Relaxed structures from a DFT study of an O vacancy near the interface of Al2O3 on Ge(001)

They can include metastable forms and reference structures, such as a clean host or a free molecule. Learned potentials proposed many of the starting structures, and made any amorphous part.

A periodic cell (Al104Ge192H8O179, charge +1, net moment 1 μB), relaxed in HSE06:
483
Lattice="11.3521 11.3521 0 -11.3521 11.3521 0 0.9681 0.4424 29.8057" pbc="T T T"
O 8.533 8.747 0.069
O -2.814 8.811 0.146
Ge 5.03 10.571 0.436
Ge 4.39 15.595 0.43
Ge -6.326 10.538 0.456
Ge -9.284 13.287 0.513
Ge 2.084 13.332 0.465
Ge -6.949 15.577 0.467
Ge -3.882 12.757 0.701
Ge 7.477 12.792 0.674
Ge -0.742 16.237 0.717
Ge -0.733 4.889 0.751
Ge 1.101 6.555 0.823
Ge 1.101 17.903 0.761
Ge -3.879 18.803 0.823
Ge -3.816 7.488 0.924
Ge -1.441 9.752 0.91
Ge -1.47 21.068 0.854
Ge 0.325 3.04 1.926
Ge -8.007 11.64 1.898
Ge 3.352 11.678 1.88
Ge -5.369 14.294 1.918
Ge 5.978 14.315 1.899
Ge 0.326 14.401 1.904
Ge 3.092 17.107 1.931
Ge 3.1 5.745 1.959
Ge -5.492 8.811 2.032
Ge 5.852 8.811 1.989
Ge 0.264 19.832 2.037
Ge -2.454 5.862 2.148
Ge 0.278 8.494 2.083
Ge -2.489 17.206 2.088
Ge -2.56 11.444 2.222
Ge 8.786 11.433 2.172
Ge -9.594 10.118 3.22
Ge 1.778 10.142 3.228
Ge -6.878 7.257 3.337
Ge 4.483 7.267 3.333
Ge -1.054 1.562 3.381
Ge -4.007 4.422 3.366
Ge -1.042 12.935 3.392
Ge 1.776 15.681 3.449
Ge -4.002 15.769 3.361
Ge 1.778 4.32 3.47
Ge 7.35 10.028 3.538
Ge -6.719 12.952 3.488
Ge 4.641 12.97 3.48
Ge -1.123 7.255 3.648
Ge -3.999 10.032 3.576
Ge -1.148 18.597 3.596
Ge -2.543 2.985 4.776
Ge -5.408 5.862 4.787
Ge -8.265 8.687 4.768
Ge 3.1 8.696 4.771
Ge -10.982 11.49 4.779
Ge 0.378 11.502 4.786
Ge -2.538 14.348 4.784
Ge -5.401 17.216 4.781
Ge 0.343 5.76 4.891
Ge -5.368 11.511 4.926
Ge 5.987 11.508 4.904
Ge -8.178 14.306 4.909
Ge 3.172 14.318 4.898
Ge 0.325 17.115 4.86
Ge -2.564 8.664 4.99
Ge -2.565 20.015 4.958
Ge -6.831 10.065 6.242
Ge 4.532 10.073 6.242
Ge 1.703 18.604 6.239
Ge -1.13 4.371 6.252
Ge -4 7.213 6.308
Ge 1.72 7.259 6.253
Ge -1.085 10.124 6.262
Ge -9.61 12.88 6.284
Ge -3.922 12.939 6.277
Ge 1.749 12.894 6.285
Ge 7.427 12.931 6.271
Ge -1.126 15.734 6.252
Ge -6.778 15.788 6.255
Ge 4.569 15.789 6.258
Ge -3.992 18.57 6.296
Ge -1.091 21.465 6.251
Ge 0.287 2.961 7.673
Ge -2.543 5.79 7.681
Ge 3.15 5.841 7.676
Ge -5.416 8.666 7.685
Ge 0.286 8.66 7.68
Ge 5.947 8.668 7.68
Ge -8.208 11.463 7.702
Ge -2.506 11.523 7.7
Ge 3.151 11.471 7.7
Ge 8.846 11.516 7.692
Ge 0.289 14.325 7.673
Ge -5.366 14.358 7.68
Ge 5.984 14.353 7.676
Ge -2.538 17.151 7.68
Ge 3.137 17.195 7.67
Ge 0.28 20.007 7.675
Ge -1.108 1.57 9.126
Ge -3.944 4.386 9.108
Ge 1.711 4.404 9.081
Ge -1.143 7.231 9.106
Ge -6.82 7.254 9.103
Ge 4.547 7.255 9.102
Ge -3.966 10.085 9.088
Ge 1.708 10.07 9.089
Ge 7.392 10.085 9.089
Ge -6.785 12.909 9.098
Ge -1.107 12.934 9.125
Ge 4.569 12.914 9.103
Ge -3.937 15.744 9.104
Ge 1.71 15.763 9.087
Ge -1.14 18.584 9.112
Ge 1.701 21.413 9.088
Ge 3.096 2.943 10.51
Ge 0.3 5.82 10.53
Ge 5.995 5.835 10.474
Ge 3.099 8.649 10.503
Ge -2.573 8.653 10.529
Ge 8.784 8.654 10.533
Ge -5.346 11.52 10.544
Ge 0.323 11.508 10.505
Ge 6.012 11.523 10.542
Ge 11.673 11.496 10.509
Ge -2.545 14.327 10.544
Ge 3.097 14.303 10.514
Ge 8.808 14.321 10.543
Ge 0.302 17.176 10.544
Ge 5.981 17.186 10.472
Ge 3.089 19.999 10.512
Ge 4.564 4.396 11.817
Ge 4.556 15.755 11.831
Ge -1.093 4.356 11.943
Ge -6.848 10.088 11.873
Ge -1.13 10.123 11.873
Ge 4.511 10.091 11.866
Ge 10.224 10.115 11.888
Ge -1.094 15.709 11.95
Ge 1.691 1.528 12.006
Ge -4.009 7.224 11.959
Ge 7.355 7.225 11.964
Ge 1.691 7.272 11.967
Ge -3.917 12.916 12.014
Ge 1.689 12.893 12.008
Ge 7.437 12.917 12.019
Ge 1.688 18.628 11.99
Ge 3.164 5.769 13.247
Ge -2.521 5.786 13.319
Ge -5.5 8.673 13.309
Ge 5.857 8.673 13.301
Ge 0.262 8.777 13.341
Ge -5.419 14.399 13.31
Ge 5.939 14.407 13.313
Ge -2.513 17.139 13.331
Ge 3.163 17.13 13.275
Ge -8.216 11.433 13.406
Ge 3.141 11.44 13.391
Ge -2.408 11.511 13.417
Ge 8.945 11.509 13.424
Ge 0.255 20.126 13.375
Ge 0.205 2.88 13.458
Ge 0.2 14.237 13.47
Ge -4.018 10.107 14.598
Ge 7.333 10.102 14.602
Ge 1.795 4.317 14.652
Ge 4.459 7.204 14.733
Ge -1.175 7.326 14.674
Ge -6.707 12.854 14.729
Ge 4.644 12.862 14.717
Ge 1.773 15.689 14.673
Ge -1.17 18.661 14.718
Ge -3.885 15.672 14.769
Ge 7.468 15.68 14.779
Ge 4.467 18.559 14.766
Ge 1.642 10.149 14.898
Ge 1.635 21.504 14.931
Ge -1.227 12.971 15.142
Ge 10.125 12.982 15.136
Ge 0.403 5.903 15.821
Ge 0.409 17.264 15.914
Ge 6.231 6.038 15.964
Ge -5.079 6.067 15.987
Ge -2.81 8.593 16.021
Ge 8.513 8.567 16.033
Ge -4.902 11.864 15.987
Ge 6.438 11.862 15.978
Ge 2.77 8.356 16.141
Ge -8.263 14.137 16.119
Ge 3.087 14.148 16.097
Ge 2.77 19.709 16.178
Ge -3.406 13.835 16.384
Ge 7.942 13.823 16.38
Ge 0.556 0.44 16.576
Ge 0.575 11.766 16.558
O 7.394 7.249 16.678
O -3.894 7.259 16.668
O 1.489 7.071 16.816
O 1.502 18.421 16.913
H -0.312 5.227 17.009
O 1.751 1.906 17.107
O 1.769 13.234 17.081
H -0.313 16.584 17.097
O 9.056 9.438 17.417
O -2.256 9.507 17.369
H -5.431 11.477 17.352
H 5.925 11.49 17.355
O -4.943 14.53 17.369
O 6.379 14.487 17.379
O -7.785 9.132 17.483
O 3.567 9.118 17.457
O 3.548 14.908 17.643
O 3.574 3.528 17.66
O 5.702 5.842 17.683
O 5.794 17.203 17.715
O 0.383 10.961 18.07
O -2.613 13.722 18.059
O 8.702 13.667 18.064
O 0.292 22.338 18.079
O -4.883 9.161 18.185
O 6.435 9.156 18.22
Al -6.115 15.564 18.395
Al 5.28 15.573 18.381
Al 6.497 7.327 18.495
Al -4.761 7.361 18.535
Al 1.832 3.153 18.583
Al 0.979 6.735 18.571
Al 1.862 14.444 18.564
Al -6.57 9.193 18.68
Al 4.734 9.181 18.697
Al 1.039 18.148 18.701
O 1.697 5.089 18.812
O 1.666 16.462 18.94
O 0.049 3.061 19.004
Al -3.011 9.384 18.967
Al 8.229 9.377 18.971
Al 7.045 13.746 18.977
Al -4.26 13.83 18.978
O 0.093 14.42 18.994
O 1.264 8.284 19.212
O 5.772 12.615 19.21
O -5.556 12.725 19.219
O -0.616 6.192 19.316
O 1.272 19.723 19.272
O -3.225 7.593 19.381
Al 0.342 9.746 19.365
O -3.335 18.885 19.387
Al 0.302 21.149 19.398
Al -1.455 13.595 19.546
O -0.532 17.593 19.542
O -6.302 7.7 19.575
O 5.009 7.67 19.565
Al 9.848 13.572 19.551
O 6.626 15.285 19.741
O -4.715 15.372 19.707
O 4.368 4.756 19.844
O -1.298 9.154 19.815
O 4.4 16.123 19.792
O 4.426 10.395 19.927
O -6.898 10.455 19.871
O -1.323 20.439 19.85
Al -0.176 4.576 20.043
O -3.655 10.701 19.989
O 7.681 10.652 20.06
Al -0.018 15.907 20.122
O 2.48 3.024 20.24
Al -5.334 11.35 20.155
Al 5.995 11.291 20.222
O 2.501 14.298 20.204
Al -1.753 18.742 20.154
Al 2.707 4.922 20.343
Al -1.58 7.427 20.289
O -3.209 13.307 20.349
O 8.093 13.229 20.353
Al 2.786 16.205 20.361
O -1.107 12.032 20.533
O 10.237 12.042 20.569
O -1.61 3.736 20.688
O 1.331 10.639 20.706
O -1.481 15.087 20.741
O 1.329 22.09 20.685
Al -8.272 10.517 21.022
Al 3.071 10.427 21.09
Al -5.698 15.773 21.122
Al 5.632 15.773 21.134
O 2.993 6.528 21.159
O 3.108 17.836 21.235
O 1.04 4.992 21.277
Al 4.566 7.457 21.277
Al -2.833 11.692 21.309
Al 4.616 18.899 21.297
Al 8.516 11.676 21.37
O 1.206 16.209 21.42
Al -2.861 14.482 21.648
Al 8.361 14.485 21.603
O 5.753 6.122 21.661
O -0.192 7.403 21.706
Al 0.212 11.708 21.655
Al 11.594 11.809 21.666
O 5.708 17.48 21.66
O -2.564 6.886 21.764
O -2.333 18.335 21.807
Al 2.7 2.384 21.869
Al 1.393 6.632 21.92
O -7.837 9.045 21.932
O -5.082 11.562 21.929
Al 2.637 13.655 21.857
O 3.537 8.949 21.994
O 6.233 11.495 21.99
O 3.41 11.95 22.013
O -7.909 12.032 21.97
O 4.489 14.663 21.996
O -5.093 8.508 22.078
O 6.351 8.473 22.094
O -6.698 14.619 22.07
Al 7.201 6.949 22.244
O 0.95 1.908 22.335
Al -4.249 6.966 22.264
O 0.89 13.17 22.312
O -3.987 15.601 22.353
O 7.218 15.564 22.362
Al 1.839 17.578 22.361
O -2.892 10.355 22.616
O -2.536 12.997 22.576
O 8.767 13.047 22.584
O 8.484 10.362 22.691
Al -1.314 7.039 23.005
Al -4.622 9.915 23.043
Al -6.432 12.031 22.99
O 0.434 18.324 23.013
Al 6.765 9.842 23.118
Al 4.869 11.877 23.051
O -0.133 10.775 23.157
O 11.243 10.886 23.151
Al -1.308 18.362 23.261
O 2.602 3.266 23.46
O 2.534 14.416 23.506
O 1.604 6.779 23.599
Al -7.497 9.193 23.676
Al 4.246 14.702 23.735
Al 3.833 9.01 23.759
O 5.09 10.313 23.849
O -6.238 10.447 23.788
Al -7.023 14.81 23.8
Al -1.686 10.209 23.935
O -3.829 17.799 23.924
Al 0.909 2.71 24.05
O -3.935 6.484 23.962
Al 9.727 10.27 24.001
O 2.449 17.205 23.988
O -1.719 8.37 24.121
Al 0.831 13.953 24.069
Al -4.195 15.924 24.117
Al 7.016 15.99 24.122
O 4.408 19.025 24.184
O -1.478 19.818 24.219
O -0.997 5.798 24.272
O 4.426 7.532 24.348
Al -2.534 13.133 24.293
O 4.838 13.121 24.273
O -6.541 13.173 24.313
Al 8.815 13.226 24.295
O -1.107 2.934 24.442
O 5.153 16.107 24.36
O -1.11 17.057 24.426
O -1.111 14.16 24.466
O -6.006 16.125 24.505
O -8.787 10.032 24.604
O 2.56 9.952 24.633
Al 0.996 10.803 24.567
O -4.014 14.071 24.565
O 7.318 14.154 24.59
Al 0.736 17.242 24.634
Al 1.018 22.274 24.552
Al 0.758 5.907 24.741
O 7.121 9.126 24.849
O -4.221 9.191 24.798
Al 4.035 17.485 24.805
O 1.301 1.241 25.034
O -2.356 11.509 24.99
O 8.989 11.603 24.999
Al -3.27 7.72 25.052
O 1.238 12.478 25.055
O 0.917 4.229 25.158
O 0.754 15.521 25.159
Al -1.512 4.41 25.414
Al 4.924 6.318 25.436
Al 7.675 7.487 25.363
Al -1.444 15.656 25.469
O -0.172 9.896 25.572
O -0.18 21.429 25.558
O -3.284 4.746 25.708
O -3.24 15.998 25.719
Al -0.655 19.607 25.939
Al -6.204 12.775 26.047
Al 5.137 12.808 26.032
O 0.694 18.368 26.011
Al -0.535 8.197 26.143
O 0.699 6.914 26.2
O -4.796 11.689 26.206
O 6.55 11.739 26.201
Al -4.929 9.921 26.302
Al 6.416 9.977 26.289
Al -8.136 10.125 26.343
Al -4.092 14.535 26.331
Al 7.241 14.61 26.345
O 6.359 6.879 26.44
Al 3.233 10.107 26.354
O -7.658 11.897 26.448
O 3.687 11.901 26.413
O -2.314 18.984 26.448
O -2.233 7.648 26.467
O 3.723 17.232 26.542
O 2.764 3.062 26.636
O 2.728 14.415 26.597
O 3.807 5.825 26.716
Al -2.974 11.645 26.733
Al 8.369 11.7 26.736
Al -9.252 12.777 26.744
Al 2.093 12.753 26.729
O -5.743 14.291 26.819
O 5.568 14.352 26.778
Al 0.92 3.834 26.94
O -6.498 9.559 26.912
O 4.868 9.597 26.947
O -2.862 13.456 26.911
O 8.47 13.528 26.921
Al 0.901 15.151 26.935
O 2.728 19.847 26.924
O -0.899 4.079 27.03
O 2.778 8.455 26.953
O -0.916 15.351 27.116
O 1.677 10.919 27.221
Al 2.136 18.167 27.205
O 1.657 22.318 27.192
Al 2.215 6.767 27.297
O -3.426 9.938 27.338
O 7.913 9.974 27.328
Al -0.118 21.939 27.423
O 0.564 2.171 27.463
Al -0.086 10.563 27.503
O 0.577 13.474 27.474
Al 3.49 15.689 27.486
Al 3.511 4.277 27.597
O -1.376 11.708 27.557
O 9.961 11.766 27.562
O -0.642 20.266 27.641
O -0.607 8.897 27.786
Al -1.222 13.592 27.776
Al 10.123 13.646 27.753
O 1.785 16.425 27.787
O 1.822 5.04 27.873
Al -2.37 8.672 28.018
Al 8.978 8.674 27.957
Al 6.41 6.812 28.257
Al -4.872 6.88 28.345
Al 3.896 8.605 28.426
Al 3.889 19.94 28.378
O 6.257 16.57 28.845
H -5.801 10.475 28.916
H 5.556 10.511 28.894
O -5.125 16.533 28.855
O 2.593 18.622 28.917
O -3.351 18.812 28.908
O 2.58 7.305 28.983
O -3.278 7.464 29.013
O 5.27 7.788 29.038
Al -9.233 11.026 28.961
Al 2.151 11.043 28.988
O -8.773 12.701 28.984
O 2.629 12.71 28.951
O -6.082 7.818 29.066
H -0.354 5.07 29.183
H -0.354 16.382 29.152
O 0.433 10.842 29.331
O 3.969 15.134 29.294
O 0.402 22.149 29.279
O 3.983 3.726 29.365
O -8.073 9.895 29.385
O 3.299 9.911 29.435
O -1.754 13.893 29.435
O 9.594 13.964 29.414
O -4.051 12.081 29.71
O 7.304 12.116 29.682

A periodic cell (Al104Ge192H8O179), relaxed in HSE06:
483
Lattice="11.3521 11.3521 0 -11.3521 11.3521 0 0.9681 0.4424 29.8057" pbc="T T T"
O -2.764 8.748 0.142
O 8.535 8.743 0.073
Ge 5.024 10.572 0.433
Ge 4.409 15.639 0.368
Ge -6.326 10.537 0.453
Ge -9.287 13.292 0.515
Ge 2.088 13.343 0.468
Ge -6.956 15.581 0.471
Ge -3.881 12.757 0.693
Ge 7.473 12.796 0.681
Ge -0.744 16.236 0.717
Ge -0.746 4.889 0.754
Ge 1.088 6.561 0.814
Ge 1.094 17.908 0.758
Ge -3.882 18.803 0.825
Ge -3.831 7.459 0.862
Ge -1.435 9.721 0.893
Ge -1.471 21.069 0.856
Ge 0.318 3.042 1.925
Ge -8.004 11.643 1.897
Ge 3.353 11.684 1.879
Ge -5.372 14.29 1.916
Ge 5.972 14.341 1.873
Ge 0.33 14.405 1.906
Ge 3.103 17.118 1.903
Ge 3.092 5.753 1.951
Ge -5.476 8.8 2.005
Ge 5.848 8.812 1.989
Ge 0.261 19.833 2.042
Ge -2.474 5.865 2.138
Ge 0.282 8.494 2.09
Ge -2.492 17.205 2.088
Ge -2.549 11.431 2.196
Ge 8.784 11.433 2.174
Ge -9.593 10.121 3.219
Ge 1.783 10.142 3.227
Ge -6.872 7.264 3.319
Ge 4.479 7.267 3.332
Ge -1.056 1.561 3.382
Ge -4.007 4.418 3.361
Ge -1.043 12.929 3.379
Ge 1.789 15.692 3.434
Ge -4.006 15.767 3.359
Ge 1.775 4.323 3.465
Ge 7.349 10.027 3.539
Ge -6.72 12.951 3.489
Ge 4.647 12.985 3.464
Ge -1.133 7.251 3.637
Ge -3.995 10.029 3.555
Ge -1.151 18.597 3.598
Ge -2.546 2.984 4.775
Ge -5.409 5.864 4.777
Ge 5.949 5.863 4.779
Ge -8.259 8.686 4.76
Ge 3.101 8.699 4.772
Ge -10.982 11.49 4.779
Ge 0.377 11.503 4.781
Ge -2.536 14.344 4.776
Ge 0.336 5.761 4.884
Ge -5.363 11.504 4.914
Ge 5.987 11.517 4.896
Ge -8.18 14.309 4.906
Ge 3.174 14.324 4.889
Ge 0.331 17.116 4.853
Ge -2.566 8.665 4.982
Ge -2.567 20.015 4.961
Ge 1.716 7.258 6.247
Ge -6.827 10.064 6.237
Ge 4.535 10.078 6.237
Ge -1.122 15.732 6.243
Ge 1.707 18.605 6.234
Ge -1.131 4.37 6.25
Ge -4.001 7.213 6.301
Ge -1.085 10.123 6.256
Ge -9.61 12.882 6.282
Ge -3.921 12.935 6.27
Ge 1.751 12.896 6.277
Ge 7.428 12.931 6.271
Ge -6.779 15.788 6.254
Ge 4.57 15.792 6.253
Ge -3.993 18.568 6.297
Ge -1.09 21.465 6.252
Ge 0.286 2.961 7.672
Ge -2.544 5.791 7.677
Ge 3.147 5.841 7.672
Ge -5.414 8.665 7.683
Ge 0.285 8.66 7.676
Ge 5.948 8.672 7.678
Ge -8.204 11.462 7.697
Ge -2.505 11.521 7.696
Ge 3.152 11.474 7.696
Ge 8.846 11.516 7.693
Ge 0.292 14.325 7.669
Ge -5.364 14.354 7.675
Ge 5.984 14.355 7.673
Ge -2.534 17.148 7.675
Ge 3.139 17.195 7.667
Ge 0.284 20.006 7.673
Ge -1.108 1.57 9.127
Ge -3.943 4.386 9.107
Ge 1.71 4.404 9.08
Ge -1.143 7.23 9.103
Ge -6.818 7.253 9.102
Ge 4.546 7.256 9.097
Ge -3.964 10.083 9.086
Ge 1.709 10.07 9.084
Ge 7.394 10.085 9.089
Ge -6.782 12.907 9.097
Ge -1.105 12.933 9.121
Ge 4.57 12.916 9.101
Ge -3.935 15.741 9.101
Ge 1.712 15.763 9.085
Ge -1.136 18.583 9.11
Ge 1.706 21.413 9.087
Ge 3.097 2.942 10.508
Ge 0.299 5.819 10.53
Ge 5.995 5.835 10.468
Ge 3.099 8.649 10.501
Ge -2.572 8.651 10.529
Ge 8.787 8.654 10.532
Ge -5.343 11.518 10.544
Ge 0.326 11.507 10.502
Ge 6.011 11.523 10.542
Ge 11.676 11.495 10.507
Ge -2.543 14.325 10.542
Ge 3.098 14.303 10.515
Ge 8.808 14.322 10.544
Ge 0.306 17.176 10.544
Ge 5.984 17.185 10.473
Ge 3.094 19.999 10.514
Ge 4.565 4.396 11.813
Ge 4.558 15.755 11.833
Ge -1.093 4.356 11.947
Ge -6.841 10.085 11.878
Ge -1.125 10.121 11.87
Ge 4.509 10.091 11.866
Ge 10.229 10.114 11.889
Ge -1.091 15.709 11.947
Ge 1.693 1.526 12.005
Ge -4.006 7.221 11.961
Ge 7.354 7.226 11.959
Ge 1.692 7.271 11.967
Ge -3.914 12.913 12.015
Ge 1.69 12.891 12.007
Ge 7.437 12.916 12.02
Ge 1.694 18.628 11.994
Ge 3.164 5.767 13.246
Ge -2.518 5.786 13.326
Ge -5.492 8.67 13.316
Ge 5.854 8.67 13.299
Ge 0.263 8.775 13.342
Ge -5.416 14.401 13.306
Ge 5.938 14.405 13.316
Ge -2.513 17.141 13.325
Ge 3.17 17.131 13.282
Ge -8.213 11.432 13.407
Ge 3.137 11.436 13.394
Ge -2.402 11.506 13.416
Ge 8.947 11.508 13.423
Ge 0.261 20.126 13.379
Ge 0.207 2.877 13.459
Ge 0.2 14.237 13.47
Ge -4.003 10.099 14.605
Ge 7.332 10.101 14.598
Ge 1.796 4.314 14.654
Ge 4.456 7.203 14.735
Ge -1.172 7.329 14.682
Ge -6.702 12.855 14.724
Ge 4.64 12.86 14.719
Ge 1.775 15.687 14.674
Ge -1.171 18.662 14.715
Ge -3.881 15.674 14.764
Ge 7.467 15.678 14.783
Ge 4.478 18.558 14.778
Ge 1.637 10.148 14.905
Ge 1.645 21.5 14.939
Ge -1.228 12.973 15.143
Ge 10.127 12.979 15.139
Ge 0.404 5.9 15.826
Ge 0.407 17.262 15.91
Ge 6.232 6.037 15.963
Ge -5.068 6.064 16.003
Ge -2.804 8.586 16.047
Ge 8.511 8.568 16.031
Ge -4.9 11.857 15.979
Ge 6.436 11.858 15.975
Ge 2.761 8.35 16.147
Ge -8.258 14.135 16.119
Ge 3.084 14.146 16.104
Ge 2.776 19.702 16.192
Ge -3.411 13.839 16.386
Ge 7.938 13.819 16.383
Ge 0.56 0.435 16.579
Ge 0.565 11.766 16.568
O -3.86 7.229 16.679
O 7.392 7.253 16.675
O 1.49 7.061 16.826
O 1.496 18.419 16.911
H -0.32 5.221 17.007
O 1.755 1.901 17.107
O 1.758 13.243 17.087
H -0.318 16.581 17.091
H -5.449 11.435 17.322
O -4.918 14.582 17.346
O 9.052 9.443 17.414
O -2.246 9.486 17.401
H 5.921 11.491 17.354
O 6.383 14.484 17.378
O -7.784 9.103 17.511
O 3.568 9.123 17.451
O 3.552 14.907 17.642
O 3.58 3.528 17.656
O 5.691 5.856 17.678
O 5.8 17.199 17.729
O 0.368 10.958 18.075
O -2.611 13.724 18.055
O 8.701 13.655 18.064
O 0.297 22.331 18.082
O -4.877 9.123 18.175
O 6.43 9.161 18.222
Al -6.118 15.573 18.392
Al 5.277 15.565 18.385
Al 6.489 7.333 18.496
Al 1.829 3.139 18.587
Al 0.968 6.731 18.588
Al -4.751 7.342 18.574
Al 1.841 14.455 18.569
Al -6.555 9.176 18.698
Al 4.727 9.187 18.699
Al 1.027 18.136 18.699
O 1.686 5.074 18.808
O 1.667 16.457 18.924
O 0.047 3.044 19.008
Al -2.997 9.363 19.007
Al 8.231 9.375 18.973
Al 7.046 13.734 18.978
Al -4.251 13.849 18.964
O 0.075 14.418 19.011
O -5.536 12.715 19.083
O 1.253 8.292 19.2
O 5.78 12.594 19.192
O -0.621 6.181 19.337
O 1.261 19.709 19.273
O -3.219 7.569 19.422
Al 0.326 9.747 19.382
O -3.337 18.884 19.38
Al 0.307 21.144 19.405
O -0.545 17.581 19.538
O -6.282 7.697 19.612
O 5 7.674 19.561
Al -1.475 13.568 19.576
Al 9.847 13.56 19.557
O 6.617 15.268 19.743
O -4.734 15.377 19.7
O 4.362 4.763 19.838
O 4.396 16.114 19.795
O -1.324 20.434 19.849
O -1.3 9.135 19.855
O 4.417 10.396 19.932
O -6.884 10.465 19.863
Al -0.178 4.562 20.048
O -3.681 10.672 20.003
O 7.685 10.646 20.064
Al -5.337 11.396 20.104
Al -0.044 15.896 20.138
O 2.493 3.001 20.235
Al 5.995 11.282 20.222
O 2.497 14.305 20.199
Al -1.759 18.737 20.154
Al 2.701 4.904 20.337
Al -1.582 7.408 20.357
O 8.095 13.219 20.356
O -3.231 13.32 20.352
Al 2.779 16.211 20.356
O -1.149 12.023 20.54
O 10.242 12.035 20.578
O -1.615 3.726 20.689
O 1.318 10.648 20.707
O 1.344 22.088 20.686
O -1.496 15.081 20.768
Al -8.25 10.526 21.026
O 2.964 6.527 21.125
Al 3.055 10.425 21.094
Al 5.622 15.746 21.139
Al -5.705 15.78 21.127
O 3.111 17.836 21.237
O 1.05 4.943 21.277
Al 4.531 7.448 21.264
Al 4.634 18.882 21.33
Al -3.008 11.685 21.397
Al 8.512 11.669 21.379
O 1.196 16.224 21.408
Al 0.18 11.735 21.642
Al 8.364 14.472 21.61
O 5.735 6.133 21.663
O -0.205 7.335 21.72
Al 11.607 11.807 21.669
Al -2.877 14.468 21.668
O 5.7 17.44 21.68
O -5.011 11.805 21.808
Al 2.63 13.654 21.847
O -2.341 18.334 21.807
Al 2.727 2.38 21.879
Al 1.38 6.582 21.931
O -2.585 6.933 21.871
O -7.826 9.048 21.928
O 3.536 8.944 21.993
O 6.242 11.507 21.983
O 3.404 11.946 22.014
O -7.863 12.031 21.968
O 4.489 14.626 21.994
O 6.369 8.485 22.093
O -6.723 14.641 22.07
Al 7.189 6.953 22.248
O -5.104 8.437 22.156
O 0.97 1.898 22.342
O 0.882 13.195 22.289
Al -4.268 6.894 22.367
O 7.208 15.531 22.371
O -4.012 15.6 22.351
Al 1.832 17.589 22.354
O -2.545 12.987 22.598
O 8.765 13.039 22.593
O -2.956 10.307 22.726
O 8.491 10.363 22.7
Al -6.328 12.052 22.936
Al 4.871 11.88 23.041
O 0.425 18.334 23.004
Al -1.309 7.084 23.088
Al 6.773 9.839 23.129
O -0.12 10.843 23.158
O 11.258 10.885 23.156
Al -4.559 9.67 23.282
Al -1.316 18.367 23.259
O 2.612 3.243 23.486
O 2.518 14.437 23.485
O 1.668 6.695 23.592
Al -7.466 9.218 23.662
O -6.15 10.446 23.708
Al 4.222 14.687 23.732
Al 3.838 9.017 23.761
O 5.101 10.317 23.84
Al -7.015 14.796 23.815
O -3.833 17.796 23.924
Al -1.624 10.214 23.968
Al 9.741 10.273 24.003
O 2.439 17.218 23.98
Al 0.918 2.708 24.062
O -4.056 6.394 24.054
Al 0.824 13.972 24.058
Al -4.2 15.923 24.123
Al 6.979 15.926 24.138
O -1.313 8.453 24.165
O 4.391 19.036 24.192
O -1.475 19.824 24.222
O -0.992 5.769 24.267
Al -2.525 13.123 24.317
O 4.833 13.116 24.271
O -6.5 13.156 24.294
Al 8.821 13.218 24.305
O 4.439 7.545 24.355
O 5.114 16.076 24.372
O -1.113 17.062 24.422
O -1.112 2.927 24.452
O -1.105 14.165 24.46
O -6.012 16.123 24.519
O 2.576 9.978 24.625
O -8.747 10.064 24.597
Al 1.02 10.857 24.556
O -3.999 14.079 24.562
O 7.32 14.133 24.621
Al 0.732 17.252 24.629
Al 1.039 22.282 24.555
Al 0.758 5.901 24.743
Al 4.023 17.485 24.804
O -4.279 8.994 24.944
O 7.121 9.119 24.858
O -2.348 11.501 25.01
O 9.002 11.596 25.008
O 1.275 12.525 25.048
O 1.301 1.245 25.055
O 0.91 4.219 25.171
O 0.751 15.536 25.16
Al -1.511 4.417 25.416
Al 4.904 6.319 25.444
Al 7.665 7.477 25.371
Al -1.439 15.659 25.468
Al -3.879 7.289 25.635
O -0.13 10.031 25.61
O -0.153 21.425 25.56
O -3.291 4.734 25.74
O -3.236 16.004 25.723
Al -0.634 8.233 25.938
Al -0.657 19.609 25.938
Al -6.167 12.746 26.033
Al 5.151 12.807 26.027
O 0.689 18.374 26.007
O 0.676 6.963 26.148
O -4.778 11.638 26.206
O 6.559 11.731 26.193
Al 6.415 9.973 26.292
Al -4.073 14.528 26.329
O 6.349 6.873 26.447
O -2.276 7.587 26.389
Al -4.911 9.871 26.395
Al -8.132 10.141 26.352
Al 3.23 10.129 26.356
O -7.652 11.917 26.439
O 3.7 11.916 26.419
Al 7.247 14.602 26.386
O -2.317 18.983 26.449
O 3.697 17.242 26.537
O 2.73 14.432 26.605
O 2.75 3.088 26.678
O 3.773 5.855 26.723
Al 8.374 11.69 26.744
Al 2.102 12.767 26.732
Al -2.954 11.621 26.75
Al -9.239 12.792 26.765
O -5.705 14.247 26.815
O 5.576 14.336 26.791
Al 0.898 3.835 26.948
O -2.841 13.443 26.889
Al 0.9 15.16 26.935
O 2.725 19.858 26.919
O -0.916 4.062 27.037
O 2.77 8.484 26.953
O -6.515 9.597 26.965
O 4.867 9.604 26.952
O 8.465 13.51 26.955
O -0.916 15.353 27.116
O 1.698 10.943 27.227
O -9.68 10.97 27.205
Al 2.128 18.18 27.202
Al 2.142 6.824 27.273
O 7.911 9.971 27.336
O -3.404 9.931 27.391
Al -0.104 21.936 27.423
O 0.567 2.171 27.487
Al -0.086 10.533 27.452
O 0.585 13.486 27.479
Al 3.477 15.709 27.495
Al 3.438 4.341 27.627
O -1.361 11.711 27.586
O 9.971 11.755 27.566
O -0.644 20.267 27.64
O -0.639 8.868 27.671
Al -1.213 13.581 27.774
Al 10.125 13.636 27.764
O 1.772 16.438 27.797
O 1.762 5.083 27.867
Al -2.363 8.581 27.928
Al 8.977 8.671 27.957
Al -4.896 6.878 28.136
Al 6.399 6.812 28.262
Al 3.884 8.61 28.424
Al 3.892 19.94 28.379
O 6.227 16.565 28.748
H -5.821 10.488 28.915
H 5.561 10.51 28.889
O -5.121 16.535 28.867
O 2.562 18.643 28.914
O -3.36 18.816 28.911
O 2.549 7.324 28.974
O -3.291 7.434 28.977
O -6.087 7.763 29.002
O 5.252 7.781 29.042
Al -9.223 11.017 28.974
Al 2.149 11.04 28.986
O -8.762 12.693 28.992
O 2.621 12.712 28.972
H -0.37 5.058 29.19
H -0.363 16.378 29.155
O 0.44 10.782 29.311
O 3.96 15.148 29.296
O 0.409 22.142 29.285
O 3.953 3.758 29.372
O -8.074 9.882 29.416
O 3.31 9.919 29.446
O -1.766 13.912 29.427
O 9.607 13.952 29.43
O -4.061 12.091 29.709
O 7.307 12.112 29.692
